Relaxed structures: Immm RbO(011) on Pna21 ZnSiN2(100)

5 cells of RbO(011) on 3 of ZnSiN2(100), with [3-11] along [01-1]; the film is strained by +3.7% and −4.9% in the plane and +1.0% along its normal. The learned potential PET-MAD placed the film on the substrate, for up to three pairs of terminations. DFT then relaxed up to 6 Å on each side of the interface, with the rest of the substrate held and the rest of the film rigid, and the same atoms of each slab alone.

The interface (84 N, 40 O, 40 Rb, 42 Si and 42 Zn atoms), relaxed in r2SCAN+rVV10:
248
Lattice="5.0186 6.2443 0 -10.0373 6.2443 0 0 0 50.4" pbc="T T F"
N -4.53 5.348 7.356
N 0.488 5.348 7.356
N -4.53 11.592 7.356
Zn -7.686 5.465 7.591
Zn -2.667 5.465 7.591
Zn 2.351 5.465 7.591
N 0.771 2.506 7.666
N -4.248 8.75 7.666
N 0.771 8.75 7.666
Si -2.633 2.41 7.915
Si -7.652 8.655 7.915
Si -2.633 8.655 7.915
N -1.723 3.793 8.134
N -6.741 10.037 8.134
N -1.723 10.037 8.134
Zn -0.002 0.754 8.184
Si -4.982 3.984 8.209
Si 0.037 3.984 8.209
Zn -5.02 6.998 8.184
Zn -0.002 6.998 8.184
Si -4.982 10.228 8.209
N -7.021 7.189 8.476
N -2.002 7.189 8.476
N 3.017 7.189 8.476
N -4.557 4.049 9.96
N 0.461 4.049 9.96
N -4.557 10.294 9.96
Zn -2.53 3.928 10.159
Zn 2.489 3.928 10.159
N -9.261 6.866 10.241
N -4.242 6.866 10.241
N 0.776 6.866 10.241
Si -7.542 7.011 10.176
Si -2.523 7.011 10.176
Si 2.495 7.011 10.176
Zn -2.53 10.172 10.159
N -6.748 5.623 10.814
N -1.73 5.623 10.814
N 3.289 5.623 10.814
Zn 0.011 2.342 10.938
Si -5.003 5.458 10.887
Si 0.016 5.458 10.887
Zn -5.007 8.586 10.938
Zn 0.011 8.586 10.938
Si -5.003 11.703 10.887
N -2.026 2.179 11.074
N -7.044 8.423 11.074
N -2.026 8.423 11.074
N -4.543 5.296 12.569
N 0.476 5.296 12.569
N -4.543 11.54 12.569
Zn -7.528 5.467 12.696
Zn -2.509 5.467 12.696
Zn 2.51 5.467 12.696
Si -2.513 2.341 12.753
N 0.771 2.505 12.841
Si -7.531 8.585 12.753
Si -2.513 8.585 12.753
N -4.248 8.749 12.841
N 0.771 8.749 12.841
N -1.739 3.739 13.424
N -6.757 9.984 13.424
N -1.739 9.984 13.424
Si -5.022 3.903 13.512
Si -0.003 3.903 13.512
Si -5.022 10.148 13.512
Zn 0 0.777 13.569
Zn -5.018 7.021 13.569
Zn 0 7.021 13.569
N -7.052 7.193 13.696
N -2.033 7.193 13.696
N 2.985 7.193 13.696
N -4.543 4.071 15.183
N 0.476 4.071 15.183
N -4.543 10.315 15.183
Zn -2.509 3.899 15.31
Zn 2.51 3.899 15.31
Zn -2.509 10.143 15.31
Si -7.531 7.025 15.367
Si -2.513 7.025 15.367
Si 2.506 7.025 15.367
N -9.267 6.862 15.456
N -4.248 6.862 15.456
N 0.771 6.861 15.456
N -6.757 5.627 16.038
N -1.739 5.627 16.038
N 3.28 5.627 16.038
Si -5.022 5.463 16.127
Si -0.003 5.463 16.127
Si -5.022 11.707 16.127
Zn 0 2.345 16.183
Zn -5.018 8.589 16.183
Zn 0 8.589 16.183
N -2.033 2.174 16.31
N -7.052 8.418 16.31
N -2.033 8.418 16.31
N -4.543 5.296 17.798
N 0.476 5.296 17.798
N -4.543 11.54 17.798
Zn -7.528 5.467 17.925
Zn -2.509 5.467 17.925
Zn 2.51 5.467 17.925
Si -2.513 2.341 17.981
Si -7.531 8.585 17.981
Si -2.513 8.585 17.981
N 0.771 2.505 18.07
N -4.248 8.749 18.07
N 0.771 8.749 18.07
N -1.739 3.739 18.652
Si -5.022 3.903 18.741
Si -0.003 3.903 18.741
N -6.757 9.984 18.652
N -1.739 9.984 18.652
Si -5.022 10.148 18.741
Zn 0 0.777 18.798
Zn -5.018 7.021 18.798
Zn 0 7.021 18.798
N -7.052 7.193 18.925
N -2.033 7.193 18.925
N 2.985 7.193 18.925
N -4.526 4.066 20.412
N 0.476 4.053 20.42
N -4.539 10.313 20.417
Zn -2.485 3.899 20.566
Zn 2.512 3.9 20.558
Si -7.52 7.029 20.607
Si -2.49 7.035 20.613
Si 2.526 7.029 20.607
Zn -2.508 10.145 20.561
N -9.258 6.858 20.68
N -4.236 6.876 20.68
N 0.78 6.87 20.676
N -6.741 5.622 21.245
Si -5.022 5.477 21.306
Si -0.006 5.471 21.309
N -1.728 5.629 21.264
N 3.286 5.621 21.254
Zn -5.049 8.574 21.329
Zn -0.016 8.567 21.342
Zn -0.009 2.277 21.41
Si -5.026 11.723 21.358
N -2.04 2.185 21.544
N -7.077 8.437 21.543
N -2.038 8.438 21.552
N -4.482 5.305 22.997
N 0.539 5.283 22.987
N -4.522 11.509 23.018
Zn 2.588 5.496 23.244
Si -2.466 2.256 23.289
Zn -7.575 5.479 23.25
Zn -2.475 5.5 23.323
Si -7.507 8.488 23.304
Si -2.433 8.507 23.313
N 0.796 8.72 23.343
N 0.781 2.427 23.42
N -4.192 8.676 23.395
Si -0.093 3.832 23.573
Si -5.117 3.861 23.603
Si -5.117 10.062 23.595
N -1.714 3.735 23.842
Zn -5.17 7.017 23.806
N -6.74 9.957 23.847
Zn -0.068 6.983 23.889
N -1.715 9.999 23.861
N -7.015 7.105 24.106
N -1.947 7.15 24.182
N 2.911 7.137 24.185
Zn -0.241 0.942 24.638
O 0.437 0.996 26.407
Rb 2.878 4.707 26.627
Rb -7.264 5.962 26.686
Rb -3.733 7.367 26.836
Rb -0.073 8.501 26.843
Rb -1.109 3.465 26.883
O -0.506 0.637 27.507
O -3.522 4.611 27.528
O 0.506 5.827 27.489
O -6.223 8.448 27.553
O -2.364 9.69 27.687
O -3.226 3.565 28.553
O 0.854 4.834 28.551
O -5.958 7.481 28.67
O -2.111 8.621 28.701
Rb 1.492 2.161 28.876
Rb 2.316 7.176 29.054
Rb -1.66 5.925 29.165
Rb -4.577 9.812 29.151
Rb -5.58 4.74 29.27
Rb 1.028 4.85 31.444
Rb -2.973 3.626 31.47
Rb -5.954 7.409 31.464
Rb -1.96 8.619 31.487
Rb -4.966 12.414 31.524
O 1.577 2.207 32.028
O -5.449 4.705 32.028
O -1.434 5.954 32.028
O 2.58 7.203 32.028
O -4.446 9.7 32.028
O -5.18 3.753 33.173
O -1.165 5.002 33.173
O 2.849 6.25 33.173
O -8.192 7.499 33.173
O -4.177 8.748 33.173
Rb -0.641 2.329 33.734
Rb -7.667 4.827 33.734
Rb -3.653 6.076 33.734
Rb 0.362 7.325 33.734
Rb -6.664 9.822 33.734
Rb -5.139 3.725 36.054
Rb -1.124 4.973 36.054
Rb 2.891 6.222 36.054
Rb -8.15 7.471 36.054
Rb -4.135 8.72 36.054
O -0.596 2.301 36.615
O -7.622 4.799 36.615
O -3.607 6.048 36.615
O 0.408 7.297 36.615
O -6.618 9.794 36.615
O -0.327 1.349 37.76
O -3.338 5.096 37.76
O 0.677 6.344 37.76
O -6.349 8.842 37.76
O -2.334 10.091 37.76
Rb -2.814 2.423 38.321
Rb 1.201 3.672 38.321
Rb -5.825 6.17 38.321
Rb -1.81 7.419 38.321
Rb -4.821 11.165 38.321
Rb -0.189 1.381 40.642
Rb -3.2 5.127 40.642
Rb 0.815 6.376 40.642
Rb -6.211 8.874 40.642
Rb -2.196 10.123 40.642
O -2.685 2.434 41.217
O 1.33 3.683 41.217
O -5.696 6.18 41.217
O -1.681 7.429 41.217
O -4.692 11.176 41.217
O 1.615 2.715 42.347
O -5.411 5.213 42.347
O -1.396 6.462 42.347
O 2.619 7.711 42.347
O -4.407 10.209 42.347
Rb -0.866 3.764 42.938
Rb 3.149 5.013 42.938
Rb -7.892 6.262 42.938
Rb -3.877 7.511 42.938
Rb 0.138 8.76 42.938

The strained slab of Immm RbO(011) alone (40 O and 40 Rb atoms), relaxed in r2SCAN+rVV10:
80
Lattice="5.0186 6.2443 0 -10.0373 6.2443 0 0 0 30.24" pbc="T T F"
Rb -0.862 3.602 7.089
Rb 3.152 4.85 7.089
Rb -7.888 6.099 7.089
Rb -3.873 7.349 7.09
Rb 0.142 8.597 7.09
O -0.333 0.935 7.704
O -3.343 4.682 7.704
O 0.671 5.931 7.705
O -6.355 8.428 7.705
O -2.34 9.678 7.705
O -3.046 3.661 8.771
O 0.968 4.91 8.771
O -6.058 7.408 8.77
O -2.043 8.657 8.771
O -5.055 12.403 8.77
Rb 1.487 2.262 9.383
Rb -5.538 4.76 9.382
Rb -1.524 6.009 9.383
Rb 2.49 7.258 9.383
Rb -4.535 9.755 9.383
Rb -2.861 3.703 11.687
Rb 1.155 4.952 11.687
Rb -9.887 6.201 11.687
Rb -5.872 7.45 11.687
Rb -1.857 8.699 11.687
O 1.685 2.275 12.248
O -5.341 4.773 12.248
O -1.326 6.022 12.248
O 2.689 7.27 12.248
O -4.337 9.768 12.248
O -5.072 3.82 13.393
O -1.057 5.069 13.393
O 2.957 6.318 13.393
O -8.083 7.567 13.393
O -4.069 8.816 13.393
Rb -0.533 2.397 13.954
Rb -7.559 4.895 13.954
Rb -3.544 6.144 13.954
Rb 0.47 7.393 13.954
Rb -6.556 9.89 13.954
Rb -5.031 3.792 16.274
Rb -1.016 5.041 16.274
Rb 2.999 6.29 16.274
Rb -8.042 7.539 16.274
Rb -4.027 8.788 16.274
O -0.488 2.369 16.835
O -7.514 4.867 16.835
O -3.499 6.116 16.835
O 0.516 7.364 16.835
O -6.51 9.862 16.835
O -0.219 1.417 17.98
O -3.23 5.163 17.98
O 0.785 6.412 17.98
O -6.241 8.91 17.98
O -2.226 10.159 17.98
Rb -2.706 2.491 18.541
Rb 1.309 3.74 18.541
Rb -5.717 6.238 18.541
Rb -1.702 7.487 18.541
Rb -4.713 11.233 18.541
Rb -0.081 1.448 20.862
Rb -3.092 5.195 20.862
Rb 0.923 6.444 20.862
Rb -6.103 8.942 20.862
Rb -2.088 10.191 20.862
O -2.577 2.501 21.437
O 1.438 3.75 21.437
O -5.588 6.248 21.437
O -1.573 7.497 21.437
O -4.584 11.243 21.437
O -2.291 1.534 22.567
O 1.724 2.783 22.567
O -5.302 5.281 22.567
O -1.288 6.53 22.567
O -4.299 10.276 22.567
Rb -0.758 3.832 23.158
Rb 3.257 5.081 23.158
Rb -7.784 6.33 23.158
Rb -3.769 7.579 23.158
Rb 0.246 8.828 23.158
